Relaxed structures: GaAs0.8125P0.1875/In0.5Al0.5P on GaAs(001)

Each layer is strained to the substrate's lattice, and an alloy is one quasirandom cell.

A superlattice of the two layers (Al12As20Ga24In12P28), relaxed in r2SCAN:
96
Lattice="7.9917 0 0 0 7.9917 0 0 0 33.7625" pbc="T T T"
Ga 4.011 4.011 0.701
Ga 7.975 4.023 0.682
Ga 4.011 7.976 0.672
Ga 7.974 7.963 0.672
As 1.995 4.024 2.083
As 5.995 4.006 2.118
As 1.999 7.963 2.069
As 5.991 7.98 2.104
Ga 1.991 1.996 3.455
Ga 5.999 1.995 3.494
Ga 2.035 5.996 3.526
Ga 5.955 5.996 3.535
As 0.009 1.997 4.899
As 3.986 1.997 4.869
As 0.002 5.996 4.909
P 3.993 5.995 4.881
Ga 3.992 4.039 6.237
Ga 3.993 7.949 6.238
Ga 0.002 0 6.316
Ga 0.002 3.997 6.315
As 2.024 4.003 7.689
As 5.967 4.002 7.685
As 2.023 7.986 7.686
As 5.968 7.987 7.682
Ga 2.053 1.996 9.092
Ga 5.938 1.996 9.091
Ga 2.047 5.997 9.101
Ga 5.945 5.997 9.101
As 0.001 1.997 10.46
P 3.995 1.991 10.452
As 0.002 5.996 10.463
P 3.994 6.001 10.456
Ga 3.994 0.003 11.787
Ga 3.993 3.993 11.754
Ga 0.004 4 11.87
Ga 0.004 7.988 11.875
As 2.042 3.995 13.224
As 5.951 4.002 13.208
As 5.967 7.987 13.237
As 2.027 0.003 13.252
Ga 5.961 2.01 14.618
Ga 5.923 5.983 14.645
Ga 2.036 2.01 14.658
Ga 2.072 5.984 14.652
As 7.974 2.085 15.996
As 7.99 5.909 15.957
As 4.02 1.993 16.102
P 4.001 5.997 16.056
Al 4.012 4.058 17.439
Al 7.974 4.018 17.471
Al 4.014 7.928 17.459
In 7.968 7.973 17.51
P 2.006 4.008 18.715
P 5.983 4.1 18.799
P 2.121 7.984 18.845
P 5.864 7.889 18.93
In 2.051 2.039 20.308
In 5.947 2.036 20.302
In 2.036 5.956 20.329
Al 5.96 5.957 20.291
P 7.876 5.989 21.662
P 0.002 1.996 21.766
P 4.12 5.874 21.782
P 4.001 2.104 21.907
In 7.951 7.955 23.25
Al 4.031 4.027 23.257
In 7.952 4.026 23.252
In 4.033 7.95 23.254
P 2.104 4.11 24.618
P 5.88 3.996 24.735
P 1.996 7.885 24.737
P 5.992 0.001 24.853
In 2.038 2.037 26.093
Al 5.959 2.032 26.098
Al 2.033 5.959 26.081
Al 5.961 5.961 26.088
P 0 5.87 27.332
P 7.883 2.114 27.45
P 3.999 5.989 27.46
P 4.113 2 27.577
Al 4.029 4.029 28.836
Al 7.957 4.032 28.819
Al 4.031 7.957 28.833
In 7.952 7.952 28.787
P 2.086 0.001 30.148
P 1.992 3.999 30.068
P 5.998 4.117 30.198
P 5.901 7.876 30.279
In 2.007 2.021 31.645
In 5.985 2.02 31.646
In 2.012 5.974 31.647
Al 5.978 5.976 31.681
P 4.085 5.975 33.113
P 7.902 5.99 33.079
P -0.001 2.001 33.178
P 3.996 2.013 33.19
